Relaxed structures from a DFT study of these cases:
- Mg on Zn's site near the interface of amorphous HfO2 on amorphous InGaZn4O7
- Mg on Zn's site with added H near the interface of amorphous HfO2 on amorphous InGaZn4O7

They can include metastable forms and reference structures, such as a clean host or a free molecule. Learned potentials proposed many of the starting structures, and made any amorphous part.

A periodic cell (Ga11HHf40In11MgO157Zn43, charge +1), relaxed in HSE06:
264
Lattice="11 0 0 0 11 0 0 0 26.5684" pbc="T T T"
O 4.427 8.615 0.045
O 2.972 6.481 0.594
O 10.97 7.125 0.553
In 1.502 2.549 0.836
O 6.79 8.982 0.894
O 9.731 9.503 0.913
Zn 0.155 10.822 1.027
Zn 7.33 7.108 1.088
O 6.157 5.55 1.313
Zn 2.868 8.401 1.302
Zn 5.886 1.813 1.445
O 1.878 9.997 1.403
O 1.329 4.51 1.45
In 7.995 10.527 1.55
O 5.171 10.992 1.487
Zn 4.392 6.012 1.928
O 10.872 1.616 1.99
Zn 3.324 0.088 2.131
O 7.807 1.451 2.249
Zn 10.18 7.916 2.197
O 2.614 1.882 2.477
Zn 5.55 9.208 2.454
O 5.371 3.234 2.634
Ga 9.295 2.373 2.721
O 8.872 4.13 2.665
Zn 6.891 4.37 2.702
O 8.424 7.231 2.772
O 4.248 7.855 2.765
Zn 1.46 5.202 3.213
O 3.438 5.493 3.628
O 7.053 9.973 3.579
Zn 0.961 1.866 3.721
O 0.086 6.505 3.684
In 3.702 3.232 3.757
O 10.248 9.157 3.965
O 3.963 10.55 3.983
In 9.014 5.68 4.12
Zn 8.17 8.602 4.347
Zn 5.744 0.181 4.446
O 1.7 3.558 4.431
Ga 3.702 7.19 4.448
O 9.932 1.871 4.457
O 7.055 4.856 4.624
O 2.177 8.332 4.615
Zn 10.101 10.941 4.702
Ga 0.386 7.925 4.826
O 1.28 0.345 5.125
O 4.933 2.06 5.083
Ga 2.701 10.04 5.156
Zn 6.282 3.367 5.511
O 8.218 7.176 5.657
O 4.999 7.449 5.697
Zn 0.959 4.618 5.944
O 9.973 4.916 5.855
Zn 6.457 6.163 6.034
Zn 9.503 3.018 6.063
O 8.974 10.554 6.212
O 5.991 10.845 6.432
O 2.175 5.965 6.541
O 10.994 7.905 6.611
Ga 1.181 1.305 6.72
Zn 4.569 1.241 6.789
O 7.726 2.426 6.763
O 0.359 2.898 6.938
O 5.359 4.582 6.899
Zn 5.231 8.979 6.909
O 3.275 9.667 6.872
Ga 7.652 0.528 6.979
In 9.398 6.52 7.312
Zn 10.127 9.535 7.389
Zn 3.698 5.307 7.523
O 2.796 1.216 7.617
O 0.375 0.073 7.843
Zn 1.769 7.388 7.801
O 7.635 5.517 8.043
In 6.615 3.679 8.42
O 5.259 2.086 8.45
O 6.234 8.31 8.479
Ga 2.546 10.361 8.51
Zn 0.667 3.863 8.693
O 10.68 5.544 8.705
O 9.279 8.352 8.745
O 7.664 0.209 8.797
O 2.613 4.116 8.934
O 3.522 6.838 9.005
O 1.486 8.875 9.007
Zn 3.4 2.384 9.169
Zn 5.805 0.515 9.376
O 4.272 10.317 9.376
Ga 0.281 0.809 9.55
In 6.665 6.46 9.622
Zn 4.494 8.377 9.764
O 10.916 2.524 9.857
In 7.585 9.302 9.883
O 5.383 4.819 10.039
O 2.001 0.391 10.14
In 10.739 8.792 10.269
O 9.963 10.851 10.334
O 7.382 3.036 10.422
Ga 10.249 5.823 10.446
In 3.318 5.377 10.501
Zn 8.187 1.237 10.555
O 8.405 6.079 10.866
O 4.026 2.118 11.046
O 6.106 7.938 11.004
O 0.499 7.014 11.066
O 6.625 10.958 11.149
H 1.381 10.346 11.325
In 3.819 0.006 11.404
Zn 5.613 3.318 11.375
O 8.873 8.851 11.515
Zn 8.391 4.23 11.63
O 10.374 4.48 11.705
O 3.769 8.989 11.739
Zn 10.763 2.585 11.797
Mg 2.094 7.94 11.992
O 1 9.695 11.951
O 2.184 4.482 12.093
O 3.765 6.501 12.241
O 9.107 1.532 12.347
Zn 2.621 2.607 12.293
Zn 9.545 10.552 12.272
Zn 8.241 7.327 12.524
Ga 5.031 7.8 12.616
O 1.015 1.709 12.993
Zn 0.564 5.468 13.01
Zn 6.419 10.927 13.104
O 5.206 3.918 13.193
O 4.45 0.455 13.355
O 6.526 6.991 13.475
O 8.239 4.113 13.569
Zn 3.511 5.012 13.572
O 1.429 7.205 13.664
O 9.568 6.646 13.839
Zn 0.953 10.853 13.806
Ga 8.433 2.304 13.948
O 6.724 1.692 13.967
Zn 6.515 5.054 14.003
O 10.161 9.945 13.979
O 3.045 2.845 14.27
Zn 10.755 8.091 14.304
O 7.175 9.617 14.312
O 4.53 8.305 14.51
O 10.996 4.246 14.599
Hf 4.949 2.269 14.731
O 2.187 9.76 14.865
Zn 4.099 10.259 14.895
Hf 1.183 2.655 14.996
O 9.446 1.546 15.267
Hf 9.32 5.234 15.292
Hf 2.571 7.681 15.307
O 3.089 5.709 15.382
Hf 6.567 7.845 15.504
Hf 8.771 10.275 15.481
O 7.314 5.89 15.63
O 1 0.861 15.68
O 5.152 3.799 16.023
O 4.765 0.752 16.099
O 0.693 7.871 16.109
O 8.484 8.326 16.137
O 8.23 3.747 16.216
O 7.585 0.484 16.588
O 10.312 9.929 16.715
O 1.934 3.307 16.756
O 5.368 6.604 16.936
O 5.863 9.141 16.947
Hf 1.369 10.238 16.902
O 2.998 8.783 17.047
Hf 3.417 4.692 17.145
O 9.826 5.985 17.067
Hf 8.8 2.09 17.25
Hf 6.666 4.73 17.372
Hf 10.22 7.941 17.52
Hf 5.881 0.099 17.699
O 10.307 3.492 18.05
O 1.993 0.665 18.116
Hf 4.503 7.954 18.142
O 10.199 1.005 18.323
O 7.297 2.902 18.34
O 2.994 6.286 18.321
Hf 0.959 2.284 18.498
O 4.931 4.312 18.477
O 0.591 9.205 18.635
O 7.725 5.861 18.725
O 8.859 8.66 18.933
O 7.497 0.306 19.047
O 4.743 9.906 18.964
O 5.131 1.521 19.208
O 2.35 3.84 19.152
Hf 9.612 5.106 19.162
O 0.198 6.657 19.172
Hf 9.333 10.626 19.604
O 5.648 7.437 19.802
Hf 4.219 3.269 20.069
Hf 1.822 5.68 20.075
Hf 7.234 2.035 20.345
Hf 7.695 7.667 20.255
O 8.685 3.651 20.387
O 0.664 2.031 20.494
Hf 1.169 8.894 20.473
Hf 4.412 0.02 20.568
O 10.966 4.666 20.747
O 2.729 7.561 20.662
O 2.454 10.394 20.66
O 9.001 1.156 20.86
O 8.996 6.39 20.928
O 10.881 10.387 21.033
O 5.913 3.463 21.097
O 3.387 1.729 21.17
O 3.531 4.952 21.197
O 8.364 9.529 21.278
O 6.191 0.552 21.449
Hf 10.049 2.767 21.563
Hf 4.724 7.396 21.658
Hf 1.625 0.836 21.88
O 4.779 9.452 21.853
O 10.987 7.965 22.034
O 6.755 7.963 22.124
O 1.403 5.905 22.318
Hf 10.212 5.905 22.47
O 5.739 5.9 22.631
O 7.833 2.556 22.658
Hf 6.673 10.016 22.663
O 1.686 3.133 22.888
Hf 9.96 9.879 22.871
O 10.855 1.159 22.961
Hf 6.527 4.089 22.981
O 1.531 9.718 23.005
Hf 2.889 4.587 23.117
O 10.299 3.956 23.209
O 3.598 7.369 23.348
O 8.277 5.496 23.438
Hf 1.559 7.68 23.453
O 8.325 10.896 23.536
O 4.602 3.487 23.621
O 2.452 0.943 23.779
O 8.886 8.274 23.771
Hf 7.144 7.1 24.087
O 5.738 0.639 24.252
Hf 0.493 2.479 24.519
O 10.974 6.736 24.481
O 6.127 8.928 24.454
Hf 7.756 1.505 24.622
O 2.455 5.698 24.788
O 10.769 9.723 24.797
Hf 4.084 1.883 24.868
Zn 9.12 4.158 24.899
O 7.17 3.574 24.962
Hf 1.852 10.433 25.01
O 9.531 2.121 25.122
O 5.635 6.128 25.232
O 2.144 8.412 25.271
Hf 3.936 7.15 25.414
O 2.38 2.949 25.536
O 10.975 4.135 25.738
Hf 9.87 8.116 25.654
O 3.679 0.038 25.776
O 8.207 7.024 25.904
O 0.839 0.918 26.033
Hf 5.587 10.2 26.026
O 7.318 0.373 26.279
Zn 5.914 4.41 26.257
O 5.085 2.634 26.407
Hf 1.103 5.663 26.371

A periodic cell (Ga11Hf40In11O157Zn44), relaxed in r2SCAN:
263
Lattice="11 0 0 0 11 0 0 0 26.5684" pbc="T T T"
O 4.411 8.603 0.113
O 10.954 7.115 0.56
O 2.966 6.465 0.651
In 1.469 2.532 0.852
O 6.777 8.97 0.925
O 9.721 9.493 0.895
Zn 7.34 7.109 1.122
Zn 0.144 10.799 1.057
O 6.172 5.55 1.318
Zn 2.882 8.371 1.43
O 1.888 9.979 1.367
Zn 5.886 1.804 1.464
O 1.288 4.494 1.484
O 5.177 10.982 1.512
In 7.99 10.516 1.598
O 10.847 1.585 2.025
Zn 4.42 6.003 1.985
Zn 3.325 0.072 2.127
Zn 10.159 7.92 2.197
O 7.79 1.456 2.295
O 2.616 1.865 2.482
Zn 5.54 9.154 2.513
O 5.365 3.267 2.588
O 8.884 4.135 2.688
Zn 6.908 4.371 2.714
Ga 9.285 2.371 2.782
O 8.412 7.26 2.793
O 4.241 7.809 2.865
Zn 1.454 5.19 3.236
O 3.435 5.441 3.634
O 7.04 9.971 3.591
Zn 0.968 1.852 3.719
O 0.094 6.52 3.663
In 3.717 3.221 3.768
O 10.243 9.185 3.932
O 3.966 10.582 3.985
In 9.022 5.72 4.141
Zn 5.759 0.211 4.426
O 9.938 1.885 4.521
O 1.699 3.539 4.453
O 2.173 8.355 4.546
Zn 8.191 8.705 4.48
O 7.069 4.886 4.636
Ga 3.625 7.08 4.601
Zn 10.112 10.949 4.749
Ga 0.387 7.963 4.792
O 5.016 2.061 5.047
O 1.251 0.31 5.078
Ga 2.715 10.036 5.15
Zn 6.347 3.371 5.501
O 8.249 7.209 5.685
O 5.029 7.412 5.737
Zn 1.03 4.71 5.945
O 10.025 4.97 5.874
Zn 9.537 3.076 6.118
Zn 6.499 6.156 6.107
O 8.862 10.403 6.133
O 2.35 6.107 6.333
O 5.97 10.834 6.416
Ga 1.162 1.371 6.627
O 0.068 7.951 6.593
Zn 4.666 1.317 6.795
O 7.749 2.418 6.755
O 0.437 3.01 6.928
O 5.332 4.53 6.881
Zn 5.279 8.972 6.886
O 3.244 9.499 6.864
Ga 7.647 0.498 6.973
In 9.441 6.59 7.347
O 2.829 1.16 7.384
Zn 10.172 9.571 7.394
Zn 3.709 5.337 7.527
Zn 1.972 7.655 7.622
O 0.087 0.308 7.69
O 7.602 5.555 7.981
In 6.573 3.679 8.433
Ga 2.637 10.485 8.428
O 5.21 2.065 8.518
O 6.243 8.359 8.487
Zn 0.645 3.907 8.719
O 10.693 5.592 8.724
O 7.626 0.261 8.79
O 9.372 8.402 8.773
O 2.605 4.146 8.906
O 3.505 6.921 8.947
O 1.446 9.114 8.862
Zn 3.3 2.348 9.209
Ga 0.191 0.941 9.428
O 4.195 10.372 9.483
Zn 5.736 0.575 9.629
In 6.681 6.489 9.616
O 1.997 0.795 9.821
O 10.683 2.627 9.808
Zn 4.54 8.442 9.776
In 7.684 9.344 9.867
O 5.359 4.856 10.012
In 10.928 8.976 10.348
O 9.987 10.928 10.33
O 7.373 3.091 10.426
Zn 8.251 1.321 10.474
In 3.275 5.471 10.485
Ga 10.298 5.942 10.462
O 8.438 6.124 10.854
O 0.597 7.114 11.048
O 6.209 7.975 11.02
O 4.041 2.075 11.073
O 6.814 10.972 11.172
Zn 5.575 3.337 11.358
O 8.987 8.879 11.528
In 3.234 10.917 11.479
Zn 8.423 4.272 11.612
O 10.408 4.566 11.712
O 3.853 8.912 11.722
Zn 10.784 2.65 11.759
O 1.324 9.901 11.922
O 2.184 4.515 12.084
Zn 2.137 8.042 12.105
O 9.123 1.61 12.324
Zn 2.662 2.652 12.272
O 3.925 6.402 12.272
Zn 9.451 10.645 12.258
Zn 8.269 7.378 12.505
Ga 5.099 7.78 12.608
O 1.026 1.778 12.952
Zn 0.603 5.459 13.03
Zn 6.303 10.902 13.03
O 5.234 3.885 13.208
O 4.351 0.416 13.307
O 6.581 6.992 13.484
O 8.25 4.133 13.564
Zn 3.541 4.995 13.59
O 1.436 7.175 13.684
Zn 0.979 10.828 13.692
Ga 8.405 2.314 13.919
O 9.566 6.669 13.857
O 10.159 9.964 13.918
O 6.708 1.646 13.959
Zn 6.523 5.06 13.977
O 3.046 2.877 14.267
Zn 10.759 8.122 14.273
O 7.113 9.618 14.288
O 4.528 8.27 14.537
O 10.994 4.256 14.616
Hf 4.938 2.238 14.714
O 2.186 9.726 14.868
Zn 4.097 10.238 14.863
Hf 1.178 2.649 14.965
O 9.419 1.535 15.24
Hf 9.322 5.248 15.295
Hf 2.582 7.666 15.342
O 3.082 5.684 15.396
Hf 8.73 10.299 15.401
Hf 6.545 7.83 15.508
O 0.999 0.833 15.597
O 7.302 5.877 15.64
O 5.142 3.752 16.035
O 4.753 0.717 16.089
O 0.672 7.883 16.106
O 8.46 8.338 16.115
O 8.241 3.744 16.221
O 7.565 0.473 16.573
O 10.272 9.953 16.638
O 1.921 3.28 16.756
O 5.349 6.576 16.95
Hf 1.333 10.242 16.853
O 5.844 9.117 16.959
Hf 3.416 4.649 17.143
O 9.831 5.999 17.091
O 2.954 8.756 17.099
Hf 8.789 2.069 17.233
Hf 6.659 4.705 17.375
Hf 10.154 7.984 17.471
Hf 5.871 0.074 17.695
O 1.977 0.661 18.07
O 10.305 3.497 18.065
Hf 4.482 7.922 18.166
O 10.197 1 18.305
O 7.285 2.866 18.337
O 2.984 6.244 18.318
Hf 0.954 2.277 18.502
O 4.928 4.28 18.497
O 0.446 9.297 18.624
O 7.716 5.821 18.73
O 8.802 8.647 18.918
O 7.504 0.276 19.038
O 4.743 9.873 18.973
O 5.113 1.491 19.21
O 2.347 3.806 19.175
Hf 9.613 5.111 19.17
O 0.24 6.742 19.246
Hf 9.36 10.599 19.582
O 5.647 7.41 19.815
Hf 4.215 3.233 20.085
Hf 1.836 5.659 20.086
Hf 7.237 2 20.338
Hf 7.683 7.67 20.285
O 8.683 3.637 20.383
Hf 1.113 8.806 20.406
O 0.672 1.992 20.503
O 2.746 7.554 20.63
O 2.422 10.325 20.601
Hf 4.386 10.975 20.569
O 10.976 4.652 20.74
O 9.012 1.128 20.849
O 8.994 6.385 20.94
O 10.893 10.349 21.045
O 5.915 3.425 21.108
O 3.366 1.677 21.192
O 3.564 4.97 21.193
O 8.368 9.508 21.284
O 6.184 0.519 21.44
Hf 10.055 2.747 21.56
Hf 4.71 7.366 21.666
Hf 1.61 0.741 21.871
O 4.736 9.432 21.884
O 10.976 7.969 22.049
O 6.731 7.968 22.15
O 1.411 5.917 22.32
Hf 10.219 5.894 22.486
O 5.753 5.873 22.631
O 7.851 2.53 22.662
Hf 6.628 10.021 22.707
O 10.851 1.149 22.946
O 1.727 3.199 22.929
Hf 9.924 9.861 22.861
Hf 6.547 4.061 22.988
O 1.603 9.718 23.026
Hf 2.939 4.637 23.14
O 10.31 3.939 23.206
O 3.589 7.296 23.361
O 8.285 5.479 23.454
Hf 1.557 7.693 23.463
O 8.309 10.882 23.549
O 4.625 3.47 23.631
O 2.38 0.97 23.812
O 8.863 8.255 23.776
Hf 7.125 7.075 24.1
O 5.742 0.595 24.237
Hf 0.539 2.456 24.503
O 10.968 6.72 24.481
O 6.09 8.893 24.495
Hf 7.765 1.492 24.653
O 2.461 5.669 24.843
O 10.773 9.693 24.774
Hf 4.079 1.875 24.869
Zn 9.146 4.132 24.905
O 7.19 3.564 24.98
O 9.553 2.092 25.108
Hf 1.849 10.417 25.051
O 5.614 6.099 25.244
O 2.147 8.39 25.289
Hf 3.924 7.141 25.468
O 2.405 2.919 25.58
O 10.995 4.106 25.744
Hf 9.857 8.101 25.658
O 3.684 0.021 25.776
O 8.188 7.015 25.919
O 0.821 0.896 26.06
Hf 5.581 10.177 26.063
O 7.319 0.36 26.304
Zn 5.923 4.394 26.28
O 5.12 2.599 26.393
Hf 1.1 5.65 26.407
